Relaxed structures from a DFT study of these cases:
- MoCl5 adsorbed on a full inhibitor layer of benzenethiol (bound by PhSH → C6H5S* + ½ H2; 2.8 per nm²) on bare TiN(100)
- the reaction [C6H5S]* + MoCl5 → Cl* + [C6H5S]MoCl4* at a full inhibitor layer of benzenethiol (bound by PhSH → C6H5S* + ½ H2; 2.8 per nm²) on bare TiN(100)
- the reaction MoCl5 → MoCl4* + Cl* at a full inhibitor layer of benzenethiol (bound by PhSH → C6H5S* + ½ H2; 2.8 per nm²) on bare TiN(100)
- the reaction MoCl5 → MoCl5* (between the inhibitors) at a full inhibitor layer of benzenethiol (bound by PhSH → C6H5S* + ½ H2; 2.8 per nm²) on bare TiN(100)
- MoCl5 adsorbed on a full inhibitor layer of benzenethiol (bound by PhSH → C6H5S* + ½ H2; 2.8 per nm²), less one molecule per cell, on bare TiN(100)
- the reaction MoCl5 → MoCl4* + Cl* at a full inhibitor layer of benzenethiol (bound by PhSH → C6H5S* + ½ H2; 2.8 per nm²), less one molecule per cell, on bare TiN(100)

They can include metastable forms and reference structures, such as a clean host or a free molecule. Learned potentials proposed many of the starting structures, and made any amorphous part.

A slab (C30Cl5H25MoN80S5Ti80, net moment 2.5 μB), relaxed in r2SCAN+rVV10 with the first 80 atoms held:
226
Lattice="13.3585 0 0 0 13.3585 0 0 0 27.5" pbc="T T F"
N 0 0 6
N 6.679 0 6
Ti 4.676 0.668 6
Ti 11.355 0.668 6
N 2.672 1.336 6
N 9.351 1.336 6
Ti 0.668 2.004 6
Ti 7.347 2.004 6
N 5.343 2.672 6
N 12.023 2.672 6
Ti 3.34 3.34 6
Ti 10.019 3.34 6
N 1.336 4.008 6
N 8.015 4.008 6
Ti 6.011 4.676 6
Ti 12.691 4.676 6
N 4.008 5.343 6
N 10.687 5.343 6
Ti 2.004 6.011 6
Ti 8.683 6.011 6
N 0 6.679 6
N 6.679 6.679 6
Ti 4.676 7.347 6
Ti 11.355 7.347 6
N 2.672 8.015 6
N 9.351 8.015 6
Ti 0.668 8.683 6
Ti 7.347 8.683 6
N 5.343 9.351 6
N 12.023 9.351 6
Ti 3.34 10.019 6
Ti 10.019 10.019 6
N 1.336 10.687 6
N 8.015 10.687 6
Ti 6.011 11.355 6
Ti 12.691 11.355 6
N 4.008 12.023 6
N 10.687 12.023 6
Ti 2.004 12.691 6
Ti 8.683 12.691 6
Ti 0 0 8.112
Ti 6.679 0 8.112
N 4.676 0.668 8.112
N 11.355 0.668 8.112
Ti 2.672 1.336 8.112
Ti 9.351 1.336 8.112
N 0.668 2.004 8.112
N 7.347 2.004 8.112
Ti 5.343 2.672 8.112
Ti 12.023 2.672 8.112
N 3.34 3.34 8.112
N 10.019 3.34 8.112
Ti 1.336 4.008 8.112
Ti 8.015 4.008 8.112
N 6.011 4.676 8.112
N 12.691 4.676 8.112
Ti 4.008 5.343 8.112
Ti 10.687 5.343 8.112
N 2.004 6.011 8.112
N 8.683 6.011 8.112
Ti 0 6.679 8.112
Ti 6.679 6.679 8.112
N 4.676 7.347 8.112
N 11.355 7.347 8.112
Ti 2.672 8.015 8.112
Ti 9.351 8.015 8.112
N 0.668 8.683 8.112
N 7.347 8.683 8.112
Ti 5.343 9.351 8.112
Ti 12.023 9.351 8.112
N 3.34 10.019 8.112
N 10.019 10.019 8.112
Ti 1.336 10.687 8.112
Ti 8.015 10.687 8.112
N 6.011 11.355 8.112
N 12.691 11.355 8.112
Ti 4.008 12.023 8.112
Ti 10.687 12.023 8.112
N 2.004 12.691 8.112
N 8.683 12.691 8.112
Ti 4.66 0.64 10.238
Ti 11.334 0.647 10.225
Ti 0.672 2.014 10.226
Ti 7.346 1.982 10.239
N 5.343 2.664 10.248
N 12.022 2.673 10.246
Ti 10.013 3.342 10.214
Ti 3.345 3.376 10.224
N 1.331 4.012 10.247
Ti 6.007 4.682 10.226
Ti 12.693 4.706 10.228
N 10.688 5.338 10.236
Ti 2.001 6.003 10.229
Ti 8.698 6.008 10.233
N 6.684 6.677 10.246
Ti 4.664 7.324 10.235
Ti 11.341 7.339 10.219
Ti 0.675 8.69 10.24
Ti 7.369 8.672 10.223
N 5.35 9.338 10.247
N 12.03 9.351 10.25
Ti 3.352 10.048 10.233
Ti 10.035 10.026 10.229
N 8.016 10.68 10.249
Ti 5.987 11.364 10.218
Ti 12.68 11.368 10.243
Ti 2.025 12.676 10.216
Ti 8.691 12.678 10.243
N 0.003 0.006 10.25
N 2.672 1.348 10.251
N 9.344 1.33 10.254
N 8.009 4.002 10.25
N 4.007 5.348 10.253
N 0 6.692 10.261
N 2.674 8.021 10.252
N 9.357 8.015 10.261
N 1.336 10.689 10.259
N 4.006 12.023 10.29
N 10.687 12.021 10.263
N 6.674 13.35 10.267
Ti 13.348 0.017 12.247
Ti 5.36 2.68 12.244
Ti 12.029 2.684 12.24
Ti 6.686 6.676 12.244
Ti 8.045 10.662 12.249
N 6.026 11.294 12.222
N 4.645 0.693 12.331
N 11.37 0.691 12.334
Ti 9.326 1.327 12.284
Ti 2.665 1.367 12.276
N 0.663 2.015 12.34
N 3.345 3.348 12.282
N 10.012 3.314 12.26
Ti 1.322 4.017 12.287
Ti 8.014 4.001 12.288
N 6.016 4.673 12.335
N 12.703 4.676 12.321
Ti 10.685 5.321 12.325
N 1.977 6.027 12.307
N 8.678 6.001 12.338
N 11.353 7.342 12.277
Ti 2.668 8.004 12.253
N 7.364 8.671 12.341
Ti 5.365 9.35 12.282
Ti 12.026 9.364 12.256
N 3.376 9.984 12.289
N 10.029 10.014 12.306
N 2 12.748 12.255
N 8.654 12.675 12.345
N 7.334 1.991 12.369
Ti 4.012 5.345 12.435
Ti 13.333 6.696 12.376
N 4.68 7.345 12.372
Ti 9.369 7.982 12.401
N 0.683 8.71 12.352
Ti 1.349 10.696 12.364
N 12.694 11.364 12.385
Ti 6.642 13.322 12.357
Ti 10.702 12.031 12.497
Ti 3.984 12.033 12.613
H 4.542 9.842 14.361
S 2.205 11.522 14.557
S 5.521 12.576 14.616
S 10.753 4.688 14.763
S 3.741 5.316 14.848
Cl 13.084 7.034 14.817
Cl 9.586 7.996 14.808
S 10.234 12.249 14.823
H 1.636 8.691 14.891
C 5.493 9.809 14.896
H 4.425 2.516 15.027
C 9.249 3.796 15.007
C 2.747 3.869 15.046
H 7.953 5.507 15.041
H 10.292 1.91 15.084
C 3.346 2.599 15.1
C 8.007 4.426 15.111
C 9.328 2.403 15.168
C 1.355 3.945 15.183
H 0.873 4.915 15.216
C 6.133 11.022 15.208
C 2.584 1.455 15.296
H 5.3 7.715 15.319
H 3.078 0.494 15.37
C 0.597 2.789 15.419
C 1.198 1.543 15.467
C 8.203 1.674 15.521
C 6.881 3.679 15.477
C 5.868 8.619 15.518
H 12.89 2.901 15.599
H 5.936 4.196 15.609
H 12.486 10.516 15.559
H 0.621 0.647 15.672
H 8.298 0.604 15.664
C 6.982 2.316 15.705
C 2.225 9.028 15.737
C 2.628 10.36 15.809
H 6.125 1.743 16.035
C 11.524 12.383 16.025
C 7.194 10.995 16.117
C 12.472 11.378 16.216
Mo 11.098 6.558 16.385
C 6.913 8.612 16.429
H 7.706 11.913 16.374
H 2.135 7.136 16.735
C 7.58 9.8 16.712
H 10.715 0.861 16.824
C 2.487 8.159 16.789
C 11.478 0.1 16.925
H 7.223 7.695 16.915
C 3.315 10.816 16.939
H 3.617 11.856 17.001
C 13.334 11.436 17.303
H 8.419 9.792 17.4
Cl 11.486 8.551 17.504
H 0.652 10.612 17.481
Cl 12.514 5.242 17.657
Cl 9.217 5.995 17.651
C 3.18 8.611 17.905
C 12.378 0.174 17.979
C 3.597 9.938 17.974
C 13.306 12.516 18.175
H 12.333 1.018 18.657
H 3.385 7.934 18.726
H 4.135 10.294 18.844
H 0.628 12.552 19.017

A slab (C30Cl5H25MoN80S5Ti80, net moment 2.5 μB), relaxed in r2SCAN+rVV10 with the first 80 atoms held:
226
Lattice="13.3585 0 0 0 13.3585 0 0 0 27.5" pbc="T T F"
N 0 0 6
N 6.679 0 6
Ti 4.676 0.668 6
Ti 11.355 0.668 6
N 2.672 1.336 6
N 9.351 1.336 6
Ti 0.668 2.004 6
Ti 7.347 2.004 6
N 5.343 2.672 6
N 12.023 2.672 6
Ti 3.34 3.34 6
Ti 10.019 3.34 6
N 1.336 4.008 6
N 8.015 4.008 6
Ti 6.011 4.676 6
Ti 12.691 4.676 6
N 4.008 5.343 6
N 10.687 5.343 6
Ti 2.004 6.011 6
Ti 8.683 6.011 6
N 0 6.679 6
N 6.679 6.679 6
Ti 4.676 7.347 6
Ti 11.355 7.347 6
N 2.672 8.015 6
N 9.351 8.015 6
Ti 0.668 8.683 6
Ti 7.347 8.683 6
N 5.343 9.351 6
N 12.023 9.351 6
Ti 3.34 10.019 6
Ti 10.019 10.019 6
N 1.336 10.687 6
N 8.015 10.687 6
Ti 6.011 11.355 6
Ti 12.691 11.355 6
N 4.008 12.023 6
N 10.687 12.023 6
Ti 2.004 12.691 6
Ti 8.683 12.691 6
Ti 0 0 8.112
Ti 6.679 0 8.112
N 4.676 0.668 8.112
N 11.355 0.668 8.112
Ti 2.672 1.336 8.112
Ti 9.351 1.336 8.112
N 0.668 2.004 8.112
N 7.347 2.004 8.112
Ti 5.343 2.672 8.112
Ti 12.023 2.672 8.112
N 3.34 3.34 8.112
N 10.019 3.34 8.112
Ti 1.336 4.008 8.112
Ti 8.015 4.008 8.112
N 6.011 4.676 8.112
N 12.691 4.676 8.112
Ti 4.008 5.343 8.112
Ti 10.687 5.343 8.112
N 2.004 6.011 8.112
N 8.683 6.011 8.112
Ti 0 6.679 8.112
Ti 6.679 6.679 8.112
N 4.676 7.347 8.112
N 11.355 7.347 8.112
Ti 2.672 8.015 8.112
Ti 9.351 8.015 8.112
N 0.668 8.683 8.112
N 7.347 8.683 8.112
Ti 5.343 9.351 8.112
Ti 12.023 9.351 8.112
N 3.34 10.019 8.112
N 10.019 10.019 8.112
Ti 1.336 10.687 8.112
Ti 8.015 10.687 8.112
N 6.011 11.355 8.112
N 12.691 11.355 8.112
Ti 4.008 12.023 8.112
Ti 10.687 12.023 8.112
N 2.004 12.691 8.112
N 8.683 12.691 8.112
Ti 4.66 0.64 10.238
Ti 11.334 0.647 10.225
Ti 0.672 2.014 10.226
Ti 7.346 1.983 10.239
N 5.343 2.664 10.249
N 12.022 2.673 10.246
Ti 10.013 3.343 10.215
Ti 3.345 3.376 10.223
N 1.331 4.012 10.247
Ti 6.008 4.682 10.226
Ti 12.693 4.706 10.228
N 10.688 5.338 10.236
Ti 2 6.003 10.229
Ti 8.698 6.008 10.233
N 6.683 6.677 10.246
Ti 4.664 7.324 10.235
Ti 11.341 7.339 10.219
Ti 0.675 8.69 10.24
Ti 7.369 8.672 10.223
N 5.35 9.339 10.247
N 12.03 9.352 10.249
Ti 3.352 10.049 10.232
Ti 10.035 10.025 10.228
N 8.016 10.68 10.249
Ti 5.987 11.364 10.218
Ti 12.681 11.368 10.243
Ti 2.025 12.676 10.216
Ti 8.69 12.678 10.243
N 0.003 0.006 10.251
N 2.672 1.348 10.251
N 9.344 1.329 10.256
N 8.009 4.002 10.251
N 4.007 5.348 10.253
N 0 6.692 10.261
N 2.674 8.021 10.253
N 9.356 8.015 10.26
N 1.336 10.689 10.259
N 4.006 12.023 10.29
N 10.687 12.021 10.263
N 6.674 13.351 10.267
Ti 13.348 0.017 12.248
Ti 5.36 2.68 12.244
Ti 12.029 2.684 12.241
Ti 6.686 6.676 12.244
Ti 8.045 10.662 12.248
N 6.026 11.294 12.222
N 4.645 0.693 12.332
N 11.371 0.691 12.333
Ti 9.328 1.326 12.285
Ti 2.665 1.368 12.276
N 0.664 2.015 12.341
N 3.345 3.348 12.281
N 10.013 3.314 12.262
Ti 1.321 4.017 12.287
Ti 8.015 4.001 12.289
N 6.016 4.673 12.335
N 12.702 4.676 12.322
Ti 10.685 5.321 12.327
N 1.976 6.027 12.306
N 8.678 6.001 12.339
N 11.352 7.342 12.278
Ti 2.668 8.004 12.253
N 7.364 8.671 12.341
Ti 5.365 9.35 12.282
Ti 12.027 9.364 12.256
N 3.376 9.984 12.288
N 10.03 10.014 12.305
N 2 12.748 12.255
N 8.654 12.675 12.344
N 7.335 1.991 12.37
Ti 4.012 5.344 12.435
Ti 13.332 6.696 12.376
N 4.68 7.345 12.372
Ti 9.369 7.983 12.401
N 0.683 8.71 12.352
Ti 1.349 10.696 12.363
N 12.694 11.364 12.386
Ti 6.642 13.323 12.359
Ti 10.701 12.03 12.494
Ti 3.985 12.033 12.614
H 4.542 9.841 14.357
S 2.207 11.522 14.556
S 5.519 12.578 14.617
S 10.748 4.701 14.766
S 3.733 5.315 14.846
Cl 13.088 7.038 14.815
Cl 9.588 8.011 14.808
S 10.217 12.263 14.818
H 1.633 8.695 14.894
C 5.49 9.81 14.896
H 4.413 2.513 15.024
C 9.244 3.81 15.014
C 2.737 3.868 15.042
H 7.948 5.522 15.044
H 10.288 1.926 15.1
C 3.334 2.597 15.096
C 8.002 4.441 15.116
C 9.323 2.418 15.179
C 1.345 3.945 15.178
H 0.864 4.916 15.211
C 6.128 11.024 15.211
C 2.571 1.455 15.293
H 5.298 7.715 15.317
H 3.064 0.493 15.369
C 0.585 2.791 15.417
C 1.185 1.544 15.466
C 8.197 1.689 15.53
C 6.875 3.695 15.48
C 5.864 8.62 15.519
H 12.518 10.573 15.534
H 12.878 2.903 15.594
H 5.93 4.212 15.608
H 0.606 0.649 15.672
H 8.29 0.619 15.673
C 6.975 2.332 15.708
C 2.223 9.031 15.74
C 2.629 10.362 15.81
H 6.117 1.758 16.035
C 11.495 12.401 16.031
C 7.184 10.998 16.125
C 12.471 11.42 16.208
Mo 11.103 6.573 16.384
C 6.905 8.614 16.435
H 7.694 11.916 16.384
H 2.129 7.14 16.74
C 7.569 9.803 16.722
C 2.484 8.162 16.793
H 10.629 0.838 16.86
H 7.213 7.697 16.922
C 3.318 10.818 16.94
C 11.412 0.097 16.953
H 3.622 11.857 17
C 13.324 11.481 17.303
H 8.403 9.797 17.415
Cl 11.504 8.57 17.489
H 0.665 10.674 17.471
Cl 12.516 5.26 17.657
Cl 9.224 6.018 17.653
C 3.18 8.613 17.907
C 12.301 0.175 18.016
C 3.6 9.94 17.974
C 13.256 12.54 18.199
H 12.225 1.002 18.712
H 3.386 7.937 18.727
H 4.141 10.294 18.843
H 0.568 12.576 19.048

A slab (C30H25N80S5Ti80), relaxed in r2SCAN+rVV10 with the first 80 atoms held:
220
Lattice="13.3585 0 0 0 13.3585 0 0 0 27.5" pbc="T T F"
N 0 0 6
N 6.679 0 6
Ti 4.676 0.668 6
Ti 11.355 0.668 6
N 2.672 1.336 6
N 9.351 1.336 6
Ti 0.668 2.004 6
Ti 7.347 2.004 6
N 5.343 2.672 6
N 12.023 2.672 6
Ti 3.34 3.34 6
Ti 10.019 3.34 6
N 1.336 4.008 6
N 8.015 4.008 6
Ti 6.011 4.676 6
Ti 12.691 4.676 6
N 4.008 5.343 6
N 10.687 5.343 6
Ti 2.004 6.011 6
Ti 8.683 6.011 6
N 0 6.679 6
N 6.679 6.679 6
Ti 4.676 7.347 6
Ti 11.355 7.347 6
N 2.672 8.015 6
N 9.351 8.015 6
Ti 0.668 8.683 6
Ti 7.347 8.683 6
N 5.343 9.351 6
N 12.023 9.351 6
Ti 3.34 10.019 6
Ti 10.019 10.019 6
N 1.336 10.687 6
N 8.015 10.687 6
Ti 6.011 11.355 6
Ti 12.691 11.355 6
N 4.008 12.023 6
N 10.687 12.023 6
Ti 2.004 12.691 6
Ti 8.683 12.691 6
Ti 0 0 8.112
Ti 6.679 0 8.112
N 4.676 0.668 8.112
N 11.355 0.668 8.112
Ti 2.672 1.336 8.112
Ti 9.351 1.336 8.112
N 0.668 2.004 8.112
N 7.347 2.004 8.112
Ti 5.343 2.672 8.112
Ti 12.023 2.672 8.112
N 3.34 3.34 8.112
N 10.019 3.34 8.112
Ti 1.336 4.008 8.112
Ti 8.015 4.008 8.112
N 6.011 4.676 8.112
N 12.691 4.676 8.112
Ti 4.008 5.343 8.112
Ti 10.687 5.343 8.112
N 2.004 6.011 8.112
N 8.683 6.011 8.112
Ti 0 6.679 8.112
Ti 6.679 6.679 8.112
N 4.676 7.347 8.112
N 11.355 7.347 8.112
Ti 2.672 8.015 8.112
Ti 9.351 8.015 8.112
N 0.668 8.683 8.112
N 7.347 8.683 8.112
Ti 5.343 9.351 8.112
Ti 12.023 9.351 8.112
N 3.34 10.019 8.112
N 10.019 10.019 8.112
Ti 1.336 10.687 8.112
Ti 8.015 10.687 8.112
N 6.011 11.355 8.112
N 12.691 11.355 8.112
Ti 4.008 12.023 8.112
Ti 10.687 12.023 8.112
N 2.004 12.691 8.112
N 8.683 12.691 8.112
Ti 11.336 0.639 10.242
Ti 4.671 0.66 10.229
Ti 0.675 2.009 10.225
Ti 7.354 1.993 10.235
N 5.345 2.671 10.242
N 12.02 2.664 10.244
Ti 3.34 3.369 10.219
Ti 10.02 3.362 10.224
N 1.328 4.009 10.243
N 8.009 4.003 10.249
Ti 6.003 4.685 10.226
Ti 12.677 4.684 10.225
Ti 2.013 5.995 10.224
Ti 8.698 5.992 10.231
N 0.003 6.69 10.249
N 6.682 6.68 10.245
Ti 4.661 7.327 10.232
Ti 11.341 7.331 10.231
N 2.668 8.018 10.248
N 9.353 8.019 10.248
Ti 0.672 8.719 10.246
Ti 7.352 8.683 10.221
N 5.34 9.344 10.243
N 12.022 9.347 10.245
Ti 3.342 10.035 10.232
Ti 10.038 10.049 10.246
N 8.02 10.682 10.246
Ti 6.014 11.362 10.205
Ti 12.694 11.352 10.23
Ti 2.001 12.66 10.237
Ti 8.677 12.68 10.245
N 0.001 0.002 10.254
N 6.679 0.001 10.265
N 2.672 1.336 10.252
N 9.351 1.335 10.26
N 4.008 5.346 10.252
N 10.688 5.344 10.255
N 1.34 10.687 10.261
N 4.009 12.026 10.268
N 10.687 12.023 10.265
Ti 5.356 2.68 12.234
Ti 12.029 2.677 12.237
Ti 6.671 6.684 12.237
Ti 13.35 6.686 12.236
Ti 2.669 8.008 12.247
Ti 9.353 8.003 12.248
N 6.033 11.305 12.193
N 4.66 0.714 12.312
Ti 9.331 1.336 12.28
Ti 2.662 1.353 12.273
N 0.665 2.007 12.332
N 3.341 3.34 12.28
N 10.02 3.329 12.291
Ti 1.327 4.006 12.276
Ti 8.015 4.009 12.289
N 6.02 4.678 12.33
N 12.703 4.678 12.326
N 1.981 6.022 12.333
N 8.668 6.021 12.345
N 7.345 8.672 12.322
Ti 5.347 9.34 12.269
Ti 12.012 9.36 12.272
N 3.36 10.008 12.327
Ti 8.023 10.666 12.283
N 12.704 11.349 12.279
N 2.016 12.715 12.348
Ti 6.649 13.346 12.35
Ti -0.001 13.356 12.26
N 11.358 0.691 12.358
N 7.341 1.999 12.366
Ti 4.001 5.337 12.409
Ti 10.688 5.339 12.422
N 4.671 7.344 12.371
N 11.355 7.348 12.369
N 0.67 8.68 12.389
N 10.017 10.016 12.374
Ti 10.694 12.039 12.45
Ti 4.037 12.051 12.354
N 8.67 12.69 12.367
Ti 1.375 10.686 12.453
H 12.477 9.838 14.355
S 5.441 12.537 14.606
H 2.401 8.328 14.784
S 1.562 11.183 14.825
S 3.866 5.115 14.872
S 10.653 5.072 14.873
C 6.111 10.946 14.92
H 8.195 11.553 14.933
S 11.056 12.349 14.857
C 2.705 3.8 15.038
H 7.788 5.328 14.956
H 4.17 10.026 15.036
C 7.5 10.716 14.987
H 4.203 2.242 15.121
C 3.139 2.459 15.134
C 9.371 3.883 15.07
C 1.324 4.042 15.1
C 8.025 4.277 15.08
H 0.963 5.066 15.079
C 5.24 9.846 15.052
C 7.985 9.428 15.238
C 11.76 9.674 15.164
C 2.231 1.418 15.309
H 10.686 2.176 15.28
C 9.656 2.519 15.281
C 0.419 2.993 15.313
C 5.742 8.57 15.322
H 9.054 9.271 15.31
H 2.592 0.398 15.406
C 0.862 1.683 15.418
H 12.725 3.246 15.407
C 7.01 3.366 15.393
H 5.99 3.735 15.448
H 12.218 7.589 15.377
C 7.115 8.359 15.425
H 5.045 7.751 15.473
H 0.163 0.868 15.584
C 8.639 1.616 15.572
C 7.314 2.042 15.659
H 7.51 7.379 15.667
C 1.942 8.569 15.742
C 11.106 10.798 15.69
H 8.903 0.58 15.757
C 11.701 8.442 15.8
H 6.537 1.336 15.922
C 1.471 9.864 15.985
H 2.268 6.602 16.507
C 1.87 7.587 16.722
C 10.483 10.666 16.936
C 11.02 8.311 17.006
C 0.938 10.148 17.25
H 0.566 11.146 17.447
H 10.001 11.532 17.376
H 10.969 7.346 17.494
C 10.446 9.438 17.584
C 1.325 7.878 17.966
C 0.864 9.165 18.224
H 9.942 9.358 18.541
H 1.269 7.111 18.729
H 0.435 9.407 19.19

A slab (C30Cl5H25MoN80S5Ti80, net moment 2.4 μB), relaxed in r2SCAN+rVV10 with the first 80 atoms held:
226
Lattice="13.3585 0 0 0 13.3585 0 0 0 27.5" pbc="T T F"
N 0 0 6
N 6.679 0 6
Ti 4.676 0.668 6
Ti 11.355 0.668 6
N 2.672 1.336 6
N 9.351 1.336 6
Ti 0.668 2.004 6
Ti 7.347 2.004 6
N 5.343 2.672 6
N 12.023 2.672 6
Ti 3.34 3.34 6
Ti 10.019 3.34 6
N 1.336 4.008 6
N 8.015 4.008 6
Ti 6.011 4.676 6
Ti 12.691 4.676 6
N 4.008 5.343 6
N 10.687 5.343 6
Ti 2.004 6.011 6
Ti 8.683 6.011 6
N 0 6.679 6
N 6.679 6.679 6
Ti 4.676 7.347 6
Ti 11.355 7.347 6
N 2.672 8.015 6
N 9.351 8.015 6
Ti 0.668 8.683 6
Ti 7.347 8.683 6
N 5.343 9.351 6
N 12.023 9.351 6
Ti 3.34 10.019 6
Ti 10.019 10.019 6
N 1.336 10.687 6
N 8.015 10.687 6
Ti 6.011 11.355 6
Ti 12.691 11.355 6
N 4.008 12.023 6
N 10.687 12.023 6
Ti 2.004 12.691 6
Ti 8.683 12.691 6
Ti 0 0 8.112
Ti 6.679 0 8.112
N 4.676 0.668 8.112
N 11.355 0.668 8.112
Ti 2.672 1.336 8.112
Ti 9.351 1.336 8.112
N 0.668 2.004 8.112
N 7.347 2.004 8.112
Ti 5.343 2.672 8.112
Ti 12.023 2.672 8.112
N 3.34 3.34 8.112
N 10.019 3.34 8.112
Ti 1.336 4.008 8.112
Ti 8.015 4.008 8.112
N 6.011 4.676 8.112
N 12.691 4.676 8.112
Ti 4.008 5.343 8.112
Ti 10.687 5.343 8.112
N 2.004 6.011 8.112
N 8.683 6.011 8.112
Ti 0 6.679 8.112
Ti 6.679 6.679 8.112
N 4.676 7.347 8.112
N 11.355 7.347 8.112
Ti 2.672 8.015 8.112
Ti 9.351 8.015 8.112
N 0.668 8.683 8.112
N 7.347 8.683 8.112
Ti 5.343 9.351 8.112
Ti 12.023 9.351 8.112
N 3.34 10.019 8.112
N 10.019 10.019 8.112
Ti 1.336 10.687 8.112
Ti 8.015 10.687 8.112
N 6.011 11.355 8.112
N 12.691 11.355 8.112
Ti 4.008 12.023 8.112
Ti 10.687 12.023 8.112
N 2.004 12.691 8.112
N 8.683 12.691 8.112
Ti 4.677 0.649 10.214
N 2.66 1.331 10.245
Ti 0.638 2.015 10.232
Ti 7.354 1.974 10.218
N 5.341 2.663 10.24
Ti 10.034 3.334 10.234
Ti 3.328 3.355 10.198
N 8.006 3.997 10.242
Ti 5.982 4.679 10.232
Ti 12.682 4.667 10.228
Ti 2.015 6.006 10.205
Ti 8.689 6.009 10.204
N 0.002 6.693 10.239
N 6.675 6.67 10.24
Ti 4.67 7.334 10.229
Ti 11.339 7.354 10.213
N 2.674 8.025 10.244
Ti 0.679 8.734 10.237
Ti 7.368 8.659 10.237
N 5.351 9.339 10.249
Ti 3.343 10.042 10.226
Ti 10.041 10.021 10.25
Ti 6.011 11.352 10.207
Ti 1.981 12.662 10.234
Ti 8.691 12.694 10.245
N 13.354 0.011 10.267
Ti 11.348 0.667 10.267
N 9.353 1.335 10.253
N 12.015 2.672 10.266
N 1.328 4.012 10.26
N 4 5.344 10.255
N 10.686 5.345 10.263
N 9.356 8.011 10.263
N 12.032 9.362 10.251
N 1.341 10.695 10.267
N 8.027 10.677 10.252
Ti 12.698 11.378 10.253
N 4.007 12.023 10.277
N 10.691 12.024 10.271
N 6.679 13.347 10.261
Ti 2.659 1.342 12.229
Ti 5.336 2.67 12.247
N 3.356 3.285 12.219
Ti 8.004 4.001 12.233
N 8.619 5.967 12.23
Ti 13.357 6.692 12.216
Ti 2.689 8.028 12.248
N 6.051 11.281 12.204
N 4.641 0.709 12.268
N 11.345 0.682 12.346
N 0.68 2.043 12.327
N 7.312 1.996 12.337
N 9.996 3.369 12.324
Ti 1.348 4.024 12.349
Ti 3.965 5.329 12.347
N 1.976 6.073 12.255
Ti 6.658 6.648 12.253
N 11.407 7.377 12.265
Ti 5.378 9.339 12.277
Ti 12.044 9.378 12.28
N 3.381 9.999 12.311
Ti 8.033 10.657 12.257
N 2.021 12.718 12.32
Ti 6.655 13.335 12.346
Ti 13.34 0.014 12.394
Ti 9.328 1.335 12.352
Ti 12.015 2.722 12.379
N 5.99 4.66 12.376
N 12.698 4.716 12.354
Ti 10.673 5.363 12.362
N 4.669 7.333 12.391
Ti 9.359 7.962 12.35
N 0.681 8.69 12.373
N 7.364 8.654 12.379
N 10.02 9.998 12.371
N 12.701 11.357 12.353
Ti 4.025 12.039 12.401
Ti 10.673 12.021 12.395
N 8.662 12.671 12.357
Ti 1.379 10.68 12.474
H 11.131 9.286 14.421
S 2.592 4.718 14.488
S 10.151 6.61 14.526
S 5.382 12.683 14.483
H 7.269 6.854 14.575
H 4.588 9.909 14.564
H 5.297 3.694 14.732
H 1.988 8.006 14.688
Cl 0.046 0.226 14.784
Cl 9.108 1.454 14.768
S 1.845 11.022 14.816
Cl 11.954 3.025 14.869
C 5.584 9.99 14.998
S 10.613 12.068 15.013
C 6.174 11.257 15.118
C 7.542 6.041 15.248
C 4.629 3.03 15.276
C 3.25 3.295 15.292
C 11.752 9.569 15.272
C 8.899 5.745 15.411
H 12.54 7.594 15.538
H 5.643 7.941 15.576
C 2.508 8.391 15.567
C 6.161 8.89 15.617
C 2.514 9.767 15.825
C 11.633 10.858 15.799
C 7.38 11.387 15.81
C 12.482 8.596 15.946
H 7.846 12.361 15.911
Mo 11.228 0.897 15.971
H 5.54 5.737 15.963
H 6.225 1.856 16.09
C 5.155 2.028 16.081
C 2.404 2.486 16.053
H 1.336 2.668 16.061
C 6.586 5.468 16.076
H 2.982 6.437 16.29
C 7.354 9.025 16.319
C 9.275 4.821 16.392
C 7.964 10.271 16.402
H 10.323 4.584 16.524
C 3.028 7.498 16.499
C 2.939 1.468 16.833
H 7.8 8.168 16.808
C 4.312 1.256 16.872
H 8.896 10.39 16.943
C 3.063 10.213 17.041
C 12.231 11.139 17.029
C 6.972 4.569 17.062
C 8.315 4.238 17.207
C 13.087 8.887 17.16
H 3.07 11.279 17.241
H 2.263 0.855 17.418
H 4.728 0.474 17.495
H 12.128 12.119 17.479
Cl 9.676 0.602 17.71
Cl 12.779 1.346 17.684
H 6.227 4.124 17.709
C 3.563 7.953 17.697
H 0.3 8.13 17.68
C 12.948 10.16 17.698
H 8.623 3.522 17.96
C 3.577 9.32 17.963
H 3.959 7.248 18.418
H 0.045 10.4 18.652
H 3.994 9.691 18.892
